Relaxed structures: P21/m HfSe3(001) on P4/nmm LaOBr(001)

5 cells of HfSe3(001) on 6 of LaOBr(001), with [120] along [120]; the film is strained by +3.4% and −0.5% in the plane and −0.1% along its normal. The learned potential PET-MAD placed the film on the substrate, for up to three pairs of terminations. DFT then relaxed up to 6 Å on each side of the interface, with the rest of the substrate held and the rest of the film rigid, and the same atoms of each slab alone.

The interface (36 Br, 30 Hf, 36 La, 36 O and 90 Se atoms), relaxed in r2SCAN+rVV10:
228
Lattice="4.1433 8.2866 0 -8.2866 8.2866 0 0 0 64" pbc="T T F"
Br -2.073 4.146 7.701
Br 2.07 4.146 7.701
Br -6.216 8.29 7.701
Br -2.073 8.29 7.701
Br 2.07 8.29 7.701
Br -2.073 12.433 7.701
La 0.003 2.072 9.289
La -4.14 6.215 9.289
La 0.003 6.215 9.289
La -4.14 10.358 9.289
La 0.003 10.358 9.289
La -4.14 14.502 9.289
O -2.067 2.072 10.484
O -4.137 4.145 10.486
O 0.007 4.145 10.486
O -6.21 6.216 10.484
O -2.067 6.216 10.484
O 2.076 6.216 10.484
O -8.28 8.289 10.486
O -4.136 8.289 10.486
O 0.007 8.289 10.486
O -6.21 10.359 10.484
O -2.067 10.359 10.484
O -4.136 12.432 10.486
La -2.071 4.146 11.687
La 2.073 4.146 11.687
La -6.214 8.289 11.687
La -2.071 8.289 11.687
La 2.073 8.289 11.687
La -2.071 12.433 11.687
Br 0 2.072 13.178
Br -4.143 6.215 13.178
Br 0 6.215 13.178
Br -4.143 10.358 13.178
Br 0 10.358 13.178
Br -4.143 14.502 13.178
Br -2.072 4.143 15.203
Br 2.072 4.143 15.203
Br -6.215 8.287 15.203
Br -2.072 8.287 15.203
Br 2.072 8.287 15.203
Br -2.072 12.43 15.203
La 0 2.072 16.697
La -4.143 6.215 16.697
La 0 6.215 16.697
La -4.143 10.358 16.697
La 0 10.358 16.697
La -4.143 14.502 16.697
O 0 0 17.891
O -2.072 2.072 17.891
O -4.143 4.143 17.891
O 0 4.143 17.891
O -6.215 6.215 17.891
O -2.072 6.215 17.891
O 2.072 6.215 17.891
O -4.143 8.287 17.891
O 0 8.287 17.891
O -6.215 10.358 17.891
O -2.072 10.358 17.891
O -4.143 12.43 17.891
La -2.072 4.143 19.086
La 2.072 4.143 19.086
La -6.215 8.287 19.086
La -2.072 8.287 19.086
La 2.072 8.287 19.086
La -2.072 12.43 19.086
Br 0 2.072 20.579
Br -4.143 6.215 20.579
Br 0 6.215 20.579
Br -4.143 10.358 20.579
Br 0 10.358 20.579
Br -4.143 14.502 20.579
Br -2.072 4.143 22.604
Br 2.072 4.143 22.604
Br -6.215 8.287 22.604
Br -2.072 8.287 22.604
Br 2.072 8.287 22.604
Br -2.072 12.43 22.604
La 0.001 2.071 24.1
La -4.142 6.215 24.091
La 0.002 6.214 24.09
La -4.143 10.357 24.098
La 0.002 10.359 24.096
La -4.142 14.502 24.09
O -2.07 2.072 25.286
O -4.141 4.148 25.287
O 0.002 4.149 25.287
O -6.214 6.215 25.29
O -2.068 6.214 25.286
O 2.075 6.215 25.288
O -4.143 8.28 25.284
O 0.004 8.282 25.283
O -6.214 10.357 25.284
O -2.069 10.358 25.282
O -4.141 12.436 25.284
O -4.142 16.567 25.29
La -2.07 4.147 26.478
La -6.215 8.281 26.479
La -2.068 8.283 26.473
La 2.07 8.284 26.479
La -6.211 12.435 26.475
La -2.069 12.433 26.475
Br -0.002 2.077 28.004
Br -4.142 10.353 27.988
Br -0.001 10.35 28.015
Br -4.133 6.212 28.055
Br 0.007 6.229 28.055
Br -4.14 14.487 28.08
Se -1.381 4.866 31.324
Se -2.395 6.998 31.348
Se -7.155 8.241 31.294
Se 0.944 8.603 31.315
Se -4.897 11.91 31.333
Se 1.98 6.485 31.397
Se -0.532 11.499 31.413
Se -1.599 13.604 31.353
Se 0.057 2.047 31.492
Se -3.812 9.818 31.46
Hf -3.547 5.114 32.974
Hf -0.219 6.745 32.964
Hf 3.101 8.391 32.989
Hf -6.019 10.064 33.006
Hf -2.718 11.741 33.002
Se -2.299 2.607 33.913
Se 1.022 4.267 33.917
Se -4.784 7.578 33.914
Se -1.459 9.235 33.914
Se -3.948 14.211 33.911
Se -1.877 5.923 34.933
Se 1.426 7.582 34.939
Se -1.046 12.562 34.95
Se -7.681 9.225 34.958
Se -4.368 10.905 34.965
Hf -0.636 3.434 35.874
Hf -6.436 6.749 35.874
Hf -3.122 8.406 35.874
Hf 0.193 10.064 35.874
Hf -5.608 13.378 35.874
Se 1.517 3.209 37.513
Se -2.799 3.69 37.479
Se 0.516 5.348 37.479
Se -4.284 6.523 37.513
Se -0.969 8.181 37.513
Se -5.285 8.662 37.479
Se 2.346 9.838 37.513
Se -1.97 10.319 37.479
Se -3.455 13.153 37.513
Se -4.456 15.291 37.479
Se -1.807 5.851 40.742
Se 1.507 7.508 40.742
Se -7.608 9.165 40.742
Se -4.293 10.822 40.742
Se -0.979 12.48 40.742
Se -0.81 3.709 40.779
Se 2.505 5.367 40.779
Se -6.611 7.024 40.779
Se -3.296 8.681 40.779
Se 0.019 10.339 40.779
Hf -2.975 3.965 42.385
Hf 0.339 5.622 42.385
Hf -5.461 8.937 42.385
Hf -2.147 10.594 42.385
Hf -4.633 15.566 42.385
Se -4.212 6.445 43.319
Se -0.898 8.102 43.319
Se 2.417 9.76 43.319
Se -6.698 11.417 43.319
Se -3.384 13.074 43.319
Se -1.315 4.789 44.344
Se 2 6.446 44.344
Se -7.115 8.103 44.344
Se -3.801 9.761 44.344
Se -0.486 11.418 44.344
Hf -0.067 2.296 45.281
Hf -2.553 7.268 45.281
Hf 0.762 8.925 45.281
Hf -5.038 12.24 45.281
Hf -1.724 13.897 45.281
Se -2.23 2.552 46.886
Se 1.085 4.209 46.886
Se -3.714 5.385 46.92
Se -0.4 7.042 46.92
Se -4.716 7.524 46.886
Se 2.915 8.7 46.92
Se -1.401 9.181 46.886
Se -6.2 10.357 46.92
Se -2.886 12.014 46.92
Se -3.887 14.153 46.886
Se -1.238 4.712 50.148
Se 2.076 6.37 50.148
Se -7.039 8.027 50.148
Se -3.724 9.684 50.148
Se -0.41 11.341 50.148
Se -0.241 2.571 50.186
Se -2.727 7.543 50.186
Se 0.588 9.2 50.186
Se -5.213 12.515 50.186
Se -1.898 14.172 50.186
Hf -2.406 2.827 51.791
Hf 0.909 4.484 51.791
Hf -4.892 7.799 51.791
Hf -1.577 9.456 51.791
Hf -4.063 14.428 51.791
Se -3.645 5.309 52.728
Se -0.331 6.966 52.728
Se 2.984 8.624 52.728
Se -6.131 10.281 52.728
Se -2.817 11.938 52.728
Se -0.746 3.654 53.751
Se 2.569 5.311 53.751
Se -6.546 6.969 53.751
Se -3.232 8.626 53.751
Se 0.083 10.283 53.751
Hf 0.497 1.163 54.692
Hf -1.989 6.135 54.692
Hf 1.325 7.792 54.692
Hf -4.475 11.107 54.692
Hf -1.161 12.764 54.692
Se -3.13 4.255 56.316
Se 0.185 5.912 56.316
Se -4.166 6.37 56.301
Se 3.5 7.569 56.316
Se -0.851 8.027 56.301
Se -5.616 9.227 56.316
Se 2.464 9.684 56.301
Se -2.301 10.884 56.316
Se -6.652 11.341 56.301
Se -3.337 12.999 56.301

The strained slab of P21/m HfSe3(001) alone (30 Hf and 90 Se atoms), relaxed in r2SCAN+rVV10:
120
Lattice="4.1433 8.2866 0 -8.2866 8.2866 0 0 0 38.4" pbc="T T F"
Se 0.082 2.008 6.723
Se -1.355 4.869 6.717
Se 1.961 6.527 6.718
Se -2.405 6.978 6.723
Se -7.154 8.185 6.718
Se 0.912 8.634 6.721
Se -3.84 9.841 6.718
Se -0.526 11.498 6.72
Se -4.89 11.95 6.723
Se -1.575 13.609 6.724
Hf -3.537 5.093 8.339
Hf -0.222 6.75 8.337
Hf 3.093 8.409 8.338
Hf -6.023 10.066 8.338
Hf -2.709 11.723 8.339
Se -2.29 2.605 9.281
Se 1.025 4.262 9.281
Se -4.776 7.577 9.281
Se -1.461 9.233 9.282
Se -3.947 14.206 9.281
Se -1.877 5.92 10.304
Se 1.438 7.578 10.302
Se -7.677 9.235 10.303
Se -4.363 10.892 10.304
Se -1.048 12.55 10.303
Hf -0.631 3.431 11.242
Hf -6.432 6.745 11.242
Hf -3.117 8.403 11.242
Hf 0.197 10.06 11.242
Hf -5.604 13.375 11.242
Se -2.795 3.687 12.847
Se 0.52 5.344 12.847
Se -5.281 8.659 12.847
Se -1.966 10.316 12.847
Se -4.452 15.288 12.847
Se 1.521 3.205 12.881
Se -4.279 6.52 12.881
Se -0.965 8.177 12.881
Se 2.35 9.834 12.881
Se -3.451 13.149 12.881
Se -0.806 3.706 16.147
Se 2.509 5.363 16.147
Se -1.803 5.847 16.109
Se -6.607 7.021 16.147
Se 1.511 7.504 16.109
Se -3.292 8.678 16.147
Se -7.604 9.162 16.109
Se 0.023 10.335 16.147
Se -4.289 10.819 16.109
Se -0.975 12.476 16.109
Hf -2.971 3.962 17.752
Hf 0.344 5.619 17.752
Hf -5.457 8.934 17.752
Hf -2.143 10.591 17.752
Hf -4.628 15.563 17.752
Se -4.208 6.442 18.687
Se -0.894 8.099 18.687
Se 2.421 9.756 18.687
Se -6.694 11.414 18.687
Se -3.38 13.071 18.687
Se -1.31 4.785 19.712
Se 2.004 6.443 19.712
Se -7.111 8.1 19.712
Se -3.797 9.757 19.712
Se -0.482 11.415 19.712
Hf -0.062 2.292 20.648
Hf -2.548 7.264 20.648
Hf 0.766 8.922 20.648
Hf -5.034 12.236 20.648
Hf -1.72 13.894 20.648
Se -2.225 2.548 22.253
Se 1.089 4.206 22.253
Se -3.71 5.381 22.287
Se -0.396 7.039 22.287
Se -4.711 7.52 22.253
Se 2.919 8.696 22.287
Se -1.397 9.178 22.253
Se -6.196 10.354 22.287
Se -2.882 12.011 22.287
Se -3.883 14.15 22.253
Se -1.234 4.709 25.516
Se 2.08 6.366 25.516
Se -7.035 8.023 25.516
Se -3.72 9.681 25.516
Se -0.405 11.338 25.516
Se -0.237 2.568 25.553
Se -2.723 7.54 25.553
Se 0.592 9.197 25.553
Se -5.209 12.512 25.553
Se -1.894 14.169 25.553
Hf -2.402 2.823 27.159
Hf 0.913 4.481 27.159
Hf -4.888 7.795 27.159
Hf -1.573 9.453 27.159
Hf -4.059 14.425 27.159
Se -3.641 5.306 28.096
Se -0.327 6.963 28.096
Se 2.988 8.62 28.096
Se -6.127 10.278 28.096
Se -2.812 11.935 28.096
Se -0.742 3.651 29.119
Se 2.573 5.308 29.119
Se -6.542 6.965 29.119
Se -3.228 8.623 29.119
Se 0.087 10.28 29.119
Hf 0.501 1.159 30.059
Hf -1.985 6.131 30.059
Hf 1.329 7.788 30.059
Hf -4.471 11.103 30.059
Hf -1.157 12.76 30.059
Se -3.126 4.251 31.683
Se 0.189 5.909 31.683
Se -4.162 6.366 31.669
Se 3.504 7.566 31.683
Se -0.847 8.023 31.669
Se -5.612 9.223 31.683
Se 2.468 9.681 31.669
Se -2.297 10.88 31.683
Se -6.647 11.338 31.669
Se -3.333 12.995 31.669
